Relaxed structures from a DFT study of Cd at the Σ5 (210)[001] symmetric tilt grain boundary in fcc Al

They can include metastable forms and reference structures, such as a clean host or a free molecule. Learned potentials proposed many of the starting structures, and made any amorphous part.

A periodic cell (255 Al and 1 Cd atoms), relaxed in r2SCAN:
256
Lattice="15.9786 0 0 0 15.9786 0 0 0 15.9786" pbc="T T T"
Al 0.003 0 0.001
Al 3.993 0 0
Al 7.983 0 0
Cd 11.981 0.002 0.002
Al 1.998 1.998 0
Al 5.989 1.998 0.001
Al 9.946 2.037 0.002
Al 14.019 2.035 0.002
Al 0.012 4.008 0.002
Al 3.993 3.996 0
Al 7.974 4.009 0.002
Al 11.983 3.997 0.002
Al 2 5.996 0.001
Al 5.987 5.997 0.001
Al 9.985 5.994 0.001
Al 13.981 5.994 0.001
Al 0.001 7.989 0.001
Al 3.994 7.99 0.001
Al 7.987 7.99 0
Al 11.983 7.99 0.001
Al 2 9.983 0.001
Al 5.987 9.983 0
Al 9.985 9.986 0
Al 13.981 9.986 0
Al 0.012 11.971 -0.001
Al 3.994 11.983 0.001
Al 7.975 11.971 -0.001
Al 11.983 11.982 -0.001
Al 14.018 13.944 -0.001
Al 1.998 13.981 0.001
Al 5.99 13.981 0
Al 1.998 0 1.998
Al 5.989 0 1.998
Al 9.947 0.002 2.037
Al 14.019 0.001 2.036
Al 0.01 2.004 2.004
Al 3.994 1.998 1.998
Al 7.978 2.004 2.004
Al 11.985 2.037 2.038
Al 2 3.998 2.001
Al 5.988 3.998 2.001
Al 9.98 4.005 2.005
Al 13.987 4.006 2.005
Al 0.002 5.997 2.001
Al 3.994 5.993 2
Al 7.986 5.996 2.001
Al 11.983 5.994 2
Al 1.998 7.989 2
Al 5.99 7.989 2
Al 9.986 7.989 1.999
Al 13.981 7.989 1.999
Al 0.002 9.983 2
Al 3.994 9.985 1.999
Al 7.986 9.983 2.001
Al 11.983 9.985 1.999
Al 2 11.981 1.999
Al 5.988 11.982 1.999
Al 9.98 11.974 2.005
Al 13.987 11.973 2.005
Al 11.984 13.942 2.037
Al 0.009 13.974 2.005
Al 3.994 13.982 1.998
Al 7.979 13.975 2.004
Al 0.012 0.001 4.009
Al 3.994 -0.001 3.996
Al 7.975 0.001 4.009
Al 11.983 0.002 3.999
Al 2 2 3.999
Al 5.988 2 3.998
Al 9.98 2.005 4.005
Al 13.987 2.005 4.006
Al 0.002 3.999 3.999
Al 3.994 3.997 3.997
Al 7.986 3.998 3.999
Al 11.983 4.009 4.009
Al 1.998 5.993 3.998
Al 5.99 5.993 3.997
Al 9.983 5.997 3.999
Al 13.983 5.997 3.999
Al 0.001 7.989 3.998
Al 3.994 7.988 3.997
Al 7.987 7.989 3.998
Al 11.983 7.99 3.997
Al 1.998 9.985 3.997
Al 5.99 9.985 3.997
Al 9.985 9.983 3.999
Al 13.982 9.982 3.999
Al 0.002 11.98 3.999
Al 3.994 11.983 3.997
Al 7.986 11.981 3.998
Al 11.983 11.969 4.01
Al 2 13.98 3.998
Al 5.987 13.98 3.997
Al 9.979 13.974 4.005
Al 13.987 13.974 4.006
Al 2 0 5.997
Al 5.988 0 5.997
Al 9.985 0.001 5.994
Al 13.981 0.001 5.994
Al 0.002 2.001 5.997
Al 3.994 2 5.994
Al 7.986 2.001 5.996
Al 11.983 2 5.995
Al 1.998 3.997 5.994
Al 5.99 3.997 5.993
Al 9.983 3.999 5.997
Al 13.983 3.999 5.997
Al -0.001 5.994 5.994
Al 3.994 5.992 5.993
Al 7.988 5.993 5.994
Al 11.983 5.996 5.996
Al 1.997 7.989 5.993
Al 5.991 7.989 5.993
Al 9.985 7.989 5.994
Al 13.981 7.989 5.994
Al 0 9.985 5.994
Al 3.994 9.986 5.994
Al 7.988 9.985 5.994
Al 11.983 9.983 5.997
Al 1.998 11.982 5.995
Al 5.99 11.982 5.994
Al 9.985 11.98 5.997
Al 13.982 11.98 5.997
Al 0.002 13.979 5.997
Al 3.994 13.981 5.994
Al 7.985 13.979 5.997
Al 11.983 13.98 5.995
Al 0.001 0 7.99
Al 3.994 0 7.99
Al 7.987 0 7.99
Al 11.983 0 7.99
Al 1.998 1.999 7.989
Al 5.99 1.999 7.989
Al 9.986 1.999 7.99
Al 13.981 1.999 7.99
Al 0 3.997 7.989
Al 3.994 3.996 7.989
Al 7.987 3.997 7.989
Al 11.983 3.997 7.99
Al 1.997 5.993 7.989
Al 5.991 5.993 7.989
Al 9.985 5.993 7.989
Al 13.981 5.993 7.99
Al -0.001 7.989 7.99
Al 3.994 7.99 7.99
Al 7.989 7.989 7.99
Al 11.983 7.99 7.99
Al 1.997 9.986 7.991
Al 5.991 9.986 7.99
Al 9.985 9.986 7.99
Al 13.981 9.986 7.99
Al 0.001 11.982 7.991
Al 3.994 11.983 7.991
Al 7.987 11.982 7.99
Al 11.983 11.982 7.99
Al 1.998 13.98 7.991
Al 5.99 13.98 7.99
Al 9.985 13.98 7.99
Al 13.981 13.98 7.991
Al 2 0 9.983
Al 5.987 0 9.983
Al 9.985 -0.001 9.986
Al 13.981 -0.001 9.986
Al 0.002 2 9.983
Al 3.994 1.998 9.985
Al 7.985 2 9.983
Al 11.983 1.999 9.985
Al 1.998 3.997 9.986
Al 5.989 3.997 9.985
Al 9.984 3.998 9.983
Al 13.982 3.999 9.983
Al 0 5.994 9.986
Al 3.994 5.994 9.986
Al 7.988 5.994 9.985
Al 11.983 5.997 9.983
Al 1.997 7.99 9.986
Al 5.991 7.99 9.986
Al 9.985 7.99 9.986
Al 13.981 7.99 9.986
Al -0.001 9.986 9.986
Al 3.994 9.986 9.987
Al 7.988 9.986 9.986
Al 11.983 9.984 9.984
Al 1.997 11.982 9.986
Al 5.99 11.982 9.986
Al 9.983 11.98 9.983
Al 13.983 11.98 9.983
Al 0.002 13.979 9.983
Al 3.994 13.979 9.986
Al 7.985 13.979 9.983
Al 11.983 13.979 9.986
Al 0.011 -0.001 11.972
Al 3.993 0.001 11.984
Al 7.975 -0.001 11.971
Al 2 1.999 11.982
Al 5.987 1.999 11.982
Al 9.979 2.005 11.974
Al 13.987 2.005 11.975
Al 0.002 3.999 11.981
Al 3.993 3.996 11.983
Al 7.986 3.998 11.981
Al 11.983 4.01 11.97
Al 1.998 5.994 11.982
Al 5.989 5.994 11.982
Al 9.984 5.997 11.98
Al 13.982 5.997 11.981
Al 0.001 7.99 11.982
Al 3.994 7.99 11.983
Al 7.987 7.99 11.982
Al 11.983 7.99 11.983
Al 1.998 9.986 11.982
Al 5.99 9.986 11.982
Al 9.983 9.982 11.98
Al 13.983 9.983 11.981
Al 0.002 11.98 11.98
Al 3.994 11.982 11.982
Al 7.986 11.98 11.981
Al 11.983 11.971 11.972
Al 2 13.979 11.981
Al 5.988 13.979 11.981
Al 9.979 13.974 11.974
Al 13.987 13.974 11.974
Al 11.983 15.977 11.982
Al 14.018 -0.002 13.945
Al 11.983 2.037 13.942
Al 11.984 13.943 13.943
Al 9.947 15.977 13.943
Al 1.997 0 13.982
Al 5.989 0 13.981
Al 0.009 2.005 13.975
Al 3.993 1.997 13.982
Al 7.979 2.004 13.975
Al 2 3.997 13.98
Al 5.987 3.997 13.98
Al 9.979 4.005 13.975
Al 13.986 4.005 13.975
Al 0.002 5.996 13.979
Al 3.994 5.994 13.981
Al 7.985 5.996 13.979
Al 11.983 5.995 13.981
Al 1.998 7.99 13.98
Al 5.99 7.99 13.98
Al 9.985 7.99 13.98
Al 13.981 7.99 13.98
Al 0.002 9.983 13.979
Al 3.994 9.985 13.98
Al 7.986 9.983 13.979
Al 11.983 9.985 13.98
Al 2 11.981 13.979
Al 5.988 11.981 13.979
Al 9.979 11.973 13.974
Al 13.987 11.973 13.974
Al 0.01 13.975 13.975
Al 3.993 13.981 13.981
Al 7.977 13.975 13.975
Al 9.947 13.943 15.977

A periodic cell (256 Al and 1 Cd atoms), relaxed in r2SCAN:
257
Lattice="15.9786 0 0 0 15.9786 0 0 0 15.9786" pbc="T T T"
Al 5.981 1.997 0.002
Al 0.008 4.037 0.037
Al 4.005 4.003 0.011
Al 7.964 4.008 0.012
Al 2.005 6.005 0.013
Al 5.985 6.001 0.008
Al 9.97 6.011 0.018
Al 13.989 6 0.007
Al 0 8.002 0.014
Al 3.992 7.993 0.007
Al 7.981 7.994 0.007
Al 11.979 8.011 0.022
Al 1.997 9.985 0.01
Al 5.985 9.984 0.008
Al 9.979 9.986 0.012
Al 13.981 9.985 0.007
Al 0 11.969 0.012
Al 3.993 11.976 0.006
Al 7.98 11.977 0.006
Al 11.981 11.961 0.023
Al 2.006 13.967 0.011
Al 5.985 13.972 0.005
Al 9.97 13.96 0.017
Al 13.988 13.971 0.007
Al 0.006 15.939 0.035
Al 4.005 15.97 0.009
Al 7.964 15.966 0.012
Al 2.066 1.997 0.072
Al 9.871 1.999 0.099
Al 14.001 1.999 0.05
Al 11.981 4.066 0.058
Al 11.984 15.911 0.056
Al 0.012 1.998 2.008
Al 4.011 1.996 2.019
Al 7.949 1.996 2.031
Al 11.97 1.999 1.995
Al 2.002 4.007 2.011
Al 5.985 4.004 2.003
Al 9.97 4.012 2.016
Al 13.982 4.003 2.014
Al 0 6.006 2.009
Al 3.992 6 2
Al 7.981 6 2.001
Al 11.979 6.015 2.018
Al 1.996 7.994 2.001
Al 5.986 7.993 2
Al 9.977 7.997 2.004
Al 13.982 7.993 2
Al 3.993 9.984 2.002
Al 7.981 9.985 2.001
Al 11.98 9.985 2.005
Al 15.977 9.985 2.002
Al 1.997 11.975 2.002
Al 5.985 11.977 2.001
Al 9.977 11.974 2.004
Al 13.98 11.977 2.001
Al 0 13.965 2.008
Al 3.993 13.971 2.001
Al 7.98 13.971 2
Al 11.981 13.955 2.017
Al 2.003 15.965 2.011
Al 5.983 15.968 2.003
Al 9.974 15.961 2.015
Al 13.981 15.97 2.013
Al 2.003 1.996 3.992
Al 5.98 1.996 3.992
Al 9.975 1.996 3.992
Al 13.976 1.996 3.992
Al 0.004 3.998 3.991
Al 3.995 4.003 3.992
Al 7.976 4.006 3.992
Al 11.977 3.997 3.992
Al 1.997 6.003 3.992
Al 5.985 6.001 3.991
Al 9.979 6.005 3.993
Al 13.981 6 3.992
Al 3.993 7.995 3.991
Al 7.981 7.994 3.992
Al 11.98 7.998 3.992
Al 15.977 7.995 3.992
Al 1.996 9.985 3.992
Al 5.985 9.985 3.992
Al 9.98 9.985 3.992
Al 13.98 9.985 3.992
Al 3.993 11.976 3.993
Al 7.981 11.976 3.993
Al 11.98 11.972 3.993
Al 15.977 11.975 3.993
Al 1.997 13.967 3.993
Al 5.985 13.97 3.994
Al 9.979 13.965 3.992
Al 13.981 13.97 3.993
Al 0.004 15.972 3.993
Al 3.995 15.967 3.993
Al 7.976 15.965 3.992
Al 11.977 15.973 3.992
Al 0.012 1.994 5.976
Al 4.011 1.995 5.966
Al 7.949 1.995 5.954
Al 11.97 1.993 5.99
Al 2.003 4.005 5.974
Al 5.983 4.002 5.981
Al 9.974 4.009 5.969
Al 13.981 4 5.972
Al 0 6.005 5.976
Al 3.993 5.999 5.984
Al 7.98 5.999 5.984
Al 11.981 6.016 5.968
Al 1.997 7.995 5.982
Al 5.985 7.994 5.984
Al 9.977 7.997 5.981
Al 13.98 7.993 5.984
Al 3.993 9.986 5.983
Al 7.981 9.986 5.983
Al 11.98 9.986 5.979
Al 15.977 9.986 5.982
Al 1.996 11.976 5.984
Al 5.986 11.977 5.984
Al 9.977 11.974 5.981
Al 13.982 11.977 5.984
Al 0 13.964 5.976
Al 3.992 13.97 5.985
Al 7.981 13.97 5.984
Al 11.979 13.955 5.967
Al 2.002 15.963 5.974
Al 5.985 15.967 5.982
Al 9.97 15.959 5.968
Al 13.982 15.967 5.971
Al 2.066 1.994 7.913
Al 9.871 1.993 7.886
Al 14.001 1.993 7.934
Al 0.006 4.031 7.949
Al 11.984 4.06 7.929
Al 0.008 15.934 7.947
Al 11.981 15.904 7.927
Al 5.981 1.995 7.983
Al 4.005 4 7.976
Al 7.964 4.004 7.973
Al 2.006 6.004 7.974
Al 5.985 5.998 7.979
Al 9.97 6.01 7.967
Al 13.988 6 7.978
Al 0 8.001 7.972
Al 3.993 7.994 7.978
Al 7.98 7.993 7.979
Al 11.981 8.01 7.962
Al 1.997 9.986 7.974
Al 5.985 9.987 7.977
Al 9.979 9.985 7.972
Al 13.981 9.986 7.977
Al 0 11.969 7.971
Al 3.992 11.978 7.977
Al 7.981 11.977 7.977
Al 11.979 11.96 7.962
Al 2.005 13.965 7.972
Al 5.985 13.969 7.977
Al 9.97 13.96 7.967
Al 13.989 13.97 7.977
Al 4.005 15.967 7.974
Al 7.964 15.963 7.973
Al 11.844 1.993 9.575
Al 0.14 1.994 9.732
Al 9.944 4.029 9.949
Al 0.006 6.028 9.946
Al 11.984 6.049 9.918
Al 0.008 13.94 9.941
Al 11.981 13.92 9.911
Al 9.946 15.939 9.946
Al 13.994 0.027 10.013
Al 3.989 1.995 9.988
Al 7.971 1.994 9.967
Al 2.035 4.018 9.959
Al 5.983 3.994 9.984
Al 13.996 3.959 10.018
Al 4.005 6.002 9.977
Al 7.964 6.005 9.973
Al 2.003 8.004 9.972
Al 5.983 7.996 9.975
Al 9.974 8.008 9.968
Al 13.981 8.006 9.977
Al 0.004 9.986 9.979
Al 3.995 9.986 9.974
Al 7.976 9.985 9.972
Al 11.977 9.985 9.98
Al 2.002 11.967 9.97
Al 5.985 11.975 9.974
Al 9.97 11.961 9.966
Al 13.982 11.964 9.974
Al 4.005 13.967 9.974
Al 7.964 13.965 9.97
Al 2.034 15.948 9.955
Al 5.985 15.975 9.982
Al 3.989 0.002 11.981
Al 1.945 1.996 11.982
Al 5.992 1.996 11.982
Al 9.882 1.996 11.982
Cd 12.594 1.996 11.982
Al 15.014 1.996 11.982
Al 3.989 3.99 11.982
Al 7.971 4.011 11.984
Al 0.14 4.245 11.984
Al 11.844 4.403 11.984
Al 5.981 5.995 11.982
Al 14.001 6.043 11.985
Al 2.066 6.065 11.983
Al 9.871 6.092 11.984
Al 0.012 8.001 11.984
Al 4.011 8.012 11.982
Al 7.949 8.024 11.982
Al 11.97 7.988 11.984
Al 2.003 9.985 11.982
Al 5.98 9.985 11.982
Al 9.975 9.985 11.982
Al 13.976 9.985 11.982
Al 7.949 11.947 11.981
Al 0.012 11.969 11.979
Al 4.011 11.959 11.981
Al 11.97 11.983 11.979
Al 2.066 13.906 11.98
Al 9.872 13.879 11.979
Al 14.001 13.927 11.979
Al 5.981 13.976 11.981
Al 11.844 15.568 11.979
Al 0.14 15.725 11.979
Al 7.971 15.96 11.979
Al 13.997 0.033 13.945
Al 3.989 1.996 13.976
Al 7.971 1.998 13.996
Al 2.034 4.022 14.008
Al 5.985 3.995 13.981
Al 9.947 4.032 14.017
Al 13.994 3.964 13.95
Al 0.008 6.03 14.022
Al 4.005 6.004 13.989
Al 7.964 6.005 13.993
Al 2.002 8.004 13.993
Al 5.985 7.996 13.989
Al 9.97 8.009 13.997
Al 13.982 8.007 13.989
Al 0.004 9.984 13.984
Al 3.995 9.985 13.989
Al 7.976 9.985 13.991
Al 11.977 9.985 13.983
Al 2.003 11.967 13.991
Al 5.983 11.974 13.988
Al 9.974 11.962 13.995
Al 13.981 11.965 13.986
Al 0.006 13.942 14.017
Al 11.984 13.922 14.045
Al 4.005 13.969 13.986
Al 7.964 13.966 13.99
Al 9.944 15.942 14.014
Al 2.035 15.952 14.004
Al 5.983 15.977 13.979
Al 11.981 6.051 14.052
Al 0.14 1.998 14.231
Al 11.844 1.998 14.389

A periodic cell (159 Al and 1 Cd atoms), relaxed in r2SCAN with the first 25 atoms held:
160
Lattice="9.9866 4.4662 0 0 8.9323 0 0 0 29.5646" pbc="T T T"
Al 1.997 0.936 0
Al 0 5.402 0
Al 3.995 5.402 0
Al 7.989 5.402 0
Al 5.992 9.868 0
Al 1.997 3.582 1.27
Al 5.992 3.583 1.27
Al 0 8.049 1.27
Al 3.995 8.049 1.27
Al 7.989 8.049 1.27
Al 0 1.785 1.966
Al 1.997 6.252 1.966
Al 5.992 6.252 1.966
Al 3.995 10.718 1.966
Al 7.989 10.718 1.966
Al 0 1.785 27.598
Al 1.997 6.252 27.598
Al 5.992 6.252 27.598
Al 3.995 10.718 27.598
Al 7.989 10.718 27.598
Al 1.997 3.582 28.295
Al 5.992 3.583 28.295
Al 0 8.049 28.295
Al 3.995 8.049 28.295
Al 7.989 8.049 28.295
Al 0.001 4.487 2.899
Al 3.994 4.487 2.899
Al 7.991 4.486 2.9
Al 1.999 8.954 2.898
Al 5.993 8.952 2.898
Al 1.995 2.666 3.84
Al 3.992 7.132 3.84
Al 7.987 7.132 3.841
Al 5.991 11.597 3.84
Al 9.986 11.598 3.841
Al 1.994 5.36 4.693
Al 5.989 5.36 4.694
Al 9.985 5.36 4.696
Al 3.991 9.825 4.695
Al 7.987 9.826 4.695
Al 0 3.572 5.593
Al 3.994 3.571 5.591
Al 1.997 8.038 5.592
Al 5.991 8.039 5.592
Al 7.99 12.504 5.592
Al 1.996 1.771 6.488
Al 0.001 6.238 6.486
Al 3.994 6.239 6.485
Al 7.99 6.239 6.489
Al 5.994 10.703 6.484
Al 5.994 4.45 7.38
Al 1.998 4.451 7.377
Al 0.002 8.916 7.385
Al 3.995 8.915 7.38
Al 7.991 8.916 7.378
Al 0.002 2.66 8.281
Al 3.997 2.66 8.275
Al 1.999 7.13 8.277
Al 5.995 7.127 8.274
Al 7.993 11.595 8.276
Al 0.004 5.331 9.168
Al 3.997 5.328 9.165
Al 7.994 5.329 9.175
Al 2 9.792 9.175
Al 5.996 9.792 9.165
Al 2.005 3.542 10.061
Al 5.999 3.539 10.065
Al 0.007 8.005 10.079
Al 3.999 8.004 10.064
Al 7.994 8.007 10.06
Al 0.004 1.766 10.935
Al 2.008 6.233 10.925
Al 5.992 6.231 10.919
Al 4.005 10.697 10.92
Al 7.99 10.699 10.924
Al 0.001 4.425 11.856
Al 4.009 4.423 11.854
Al 7.987 4.404 11.871
Al 2.005 8.869 11.873
Al 5.982 8.886 11.855
Al 2.029 2.642 12.752
Al 0.002 7.088 12.816
Al 4.011 7.127 12.805
Al 7.964 7.111 12.75
Al 5.978 11.594 12.803
Al 0.005 0.8 13.504
Al 2.049 5.33 13.504
Al 5.997 5.324 13.512
Al 4 9.79 13.513
Al 7.944 9.796 13.502
Cd 0.003 3.49 14.788
Al 3.998 3.501 14.789
Al 2.01 7.963 14.788
Al 5.998 7.969 14.786
Al 7.987 12.425 14.789
Al 2.041 5.342 16.074
Al 5.988 5.334 16.064
Al 9.983 5.278 16.074
Al 3.986 9.804 16.064
Al 7.936 9.809 16.072
Al 2.026 2.658 16.831
Al 5.977 2.676 16.778
Al 0 7.101 16.765
Al 4.01 7.141 16.776
Al 7.959 7.124 16.829
Al 4.005 4.439 17.726
Al 7.982 4.421 17.708
Al 2 8.887 17.708
Al 5.977 8.905 17.722
Al 9.985 8.909 17.724
Al 9.985 6.249 18.639
Al 2 6.247 18.652
Al 5.983 6.247 18.654
Al 3.998 10.714 18.657
Al 7.984 10.715 18.65
Al 1.999 3.557 19.517
Al 5.994 3.552 19.514
Al 0 8.018 19.499
Al 3.994 8.018 19.513
Al 7.989 8.023 19.517
Al 0.002 5.342 20.404
Al 3.995 5.339 20.407
Al 7.992 5.339 20.397
Al 1.997 9.805 20.398
Al 5.994 9.806 20.406
Al 0 2.67 21.293
Al 3.994 2.671 21.297
Al 1.995 7.138 21.296
Al 5.992 7.135 21.297
Al 7.99 11.604 21.295
Al 1.996 4.457 22.194
Al 5.991 4.455 22.192
Al 3.993 8.922 22.191
Al 7.989 8.924 22.194
Al 9.984 13.389 22.187
Al 1.995 1.776 23.084
Al 3.993 6.242 23.086
Al 7.988 6.241 23.084
Al 5.991 10.71 23.088
Al 9.984 10.708 23.085
Al 3.991 3.573 23.98
Al 7.986 3.574 23.98
Al 1.993 8.041 23.98
Al 5.989 8.039 23.981
Al 9.982 8.039 23.981
Al 1.994 5.36 24.873
Al 5.99 5.358 24.874
Al 9.983 5.359 24.871
Al 3.991 9.826 24.872
Al 7.986 9.826 24.873
Al 1.997 2.662 25.728
Al 3.994 7.129 25.728
Al 7.989 7.128 25.728
Al 5.992 11.596 25.729
Al 9.986 11.596 25.728
Al 3.993 4.482 26.664
Al 7.988 4.483 26.665
Al 1.996 8.95 26.666
Al 5.992 8.948 26.665
Al 9.984 8.949 26.666

A periodic cell (159 Al and 1 Cd atoms), relaxed in r2SCAN with the first 25 atoms held:
160
Lattice="9.9866 4.4662 0 0 8.9323 0 0 0 29.5646" pbc="T T T"
Al 1.997 0.936 0
Al 0 5.402 0
Al 3.995 5.402 0
Al 7.989 5.402 0
Al 5.992 9.868 0
Al 1.997 3.582 1.27
Al 5.992 3.583 1.27
Al 0 8.049 1.27
Al 3.995 8.049 1.27
Al 7.989 8.049 1.27
Al 0 1.785 1.966
Al 1.997 6.252 1.966
Al 5.992 6.252 1.966
Al 3.995 10.718 1.966
Al 7.989 10.718 1.966
Al 0 1.785 27.598
Al 1.997 6.252 27.598
Al 5.992 6.252 27.598
Al 3.995 10.718 27.598
Al 7.989 10.718 27.598
Al 1.997 3.582 28.295
Al 5.992 3.583 28.295
Al 0 8.049 28.295
Al 3.995 8.049 28.295
Al 7.989 8.049 28.295
Al 0 4.488 2.899
Al 3.995 4.489 2.897
Al 7.99 4.487 2.9
Al 1.997 8.954 2.899
Al 5.993 8.952 2.9
Al 1.996 2.667 3.841
Al 3.991 7.131 3.84
Al 7.989 7.134 3.841
Al 5.991 11.6 3.841
Al 9.986 11.599 3.843
Al 1.995 5.362 4.695
Al 5.988 5.362 4.694
Al 9.985 5.362 4.695
Al 3.992 9.827 4.693
Al 7.988 9.828 4.695
Al 0 3.575 5.589
Al 3.995 3.576 5.591
Al 7.99 3.574 5.595
Al 1.996 8.04 5.593
Al 5.992 8.04 5.59
Al 1.999 1.774 6.486
Al 0 6.24 6.491
Al 3.995 6.241 6.486
Al 7.989 6.24 6.486
Al 5.994 10.709 6.486
Al 1.999 4.455 7.381
Al 5.994 4.453 7.38
Al 0.003 8.919 7.387
Al 3.996 8.919 7.382
Al 7.991 8.92 7.381
Al 0.005 2.668 8.27
Al 3.996 2.665 8.277
Al 1.999 7.131 8.283
Al 5.999 7.129 8.278
Al 7.995 11.599 8.282
Al 0.005 5.333 9.178
Al 3.998 5.333 9.168
Al 7.993 5.333 9.17
Al 2.004 9.799 9.172
Al 5.997 9.798 9.169
Al 2.004 3.548 10.067
Al 5.993 3.542 10.063
Al 0.006 8.01 10.077
Al 4.007 8.007 10.061
Al 7.994 8.013 10.066
Al 0.004 1.779 10.908
Al 2.002 6.235 10.936
Al 5.993 6.241 10.924
Al 4.006 10.709 10.923
Al 7.994 10.702 10.934
Al 7.966 4.414 11.845
Al 2.029 8.875 11.849
Al 0.002 4.413 11.883
Al 4.011 4.436 11.86
Al 5.981 8.901 11.861
Al 2.05 2.686 12.774
Al 0.005 7.092 12.814
Al 4.005 7.123 12.811
Al 7.943 7.152 12.781
Al 5.987 11.591 12.808
Al 2.012 5.321 13.521
Al 5.995 5.324 13.514
Al 4.003 9.788 13.514
Al 7.983 9.788 13.519
Cd 0.007 0.899 13.583
Al 3.999 3.497 14.792
Al 0.001 3.604 14.836
Al 2.067 7.915 14.824
Al 5.998 7.962 14.79
Al 7.934 12.38 14.826
Al 2.009 5.323 16.075
Al 5.991 5.319 16.066
Al 3.984 9.785 16.065
Al 7.968 9.788 16.074
Al 9.982 5.332 16.151
Al 2.006 2.661 16.789
Al 0 7.12 16.762
Al 4.011 7.118 16.788
Al 7.98 7.128 16.788
Al 5.975 11.584 16.786
Al 3.998 4.427 17.715
Al 7.978 4.422 17.719
Al 2.005 8.887 17.718
Al 5.984 8.893 17.714
Al 9.985 8.897 17.714
Al 1.996 6.247 18.648
Al 5.994 6.242 18.649
Al 3.99 10.707 18.648
Al 7.989 10.712 18.647
Al 0 1.79 18.672
Al 5.989 3.547 19.511
Al 1.999 3.552 19.507
Al 0.001 8.017 19.504
Al 3.999 8.015 19.511
Al 7.991 8.02 19.508
Al 0.001 5.338 20.402
Al 3.996 5.335 20.399
Al 7.99 5.336 20.403
Al 2 9.802 20.403
Al 5.993 9.802 20.399
Al -0.001 2.673 21.304
Al 3.994 2.666 21.294
Al 1.998 7.134 21.295
Al 5.993 7.133 21.294
Al 7.99 11.6 21.295
Al 1.998 4.455 22.191
Al 5.99 4.452 22.191
Al 3.995 8.919 22.191
Al 7.986 8.922 22.191
Al 9.985 13.385 22.189
Al 1.997 1.773 23.086
Al 3.993 6.241 23.083
Al 7.987 6.239 23.087
Al 5.989 10.706 23.085
Al 9.985 10.707 23.083
Al 3.993 3.571 23.978
Al 7.986 3.571 23.98
Al 1.994 8.037 23.978
Al 5.988 8.037 23.979
Al 9.983 8.039 23.981
Al 1.994 5.359 24.871
Al 5.99 5.357 24.873
Al 9.983 5.357 24.872
Al 3.992 9.824 24.874
Al 7.985 9.825 24.871
Al 1.997 2.662 25.728
Al 0 7.128 25.728
Al 3.994 7.128 25.728
Al 7.989 7.128 25.729
Al 5.993 11.593 25.728
Al 3.993 4.481 26.664
Al 7.987 4.482 26.666
Al 1.997 8.949 26.665
Al 5.991 8.948 26.664
Al 9.986 8.948 26.665
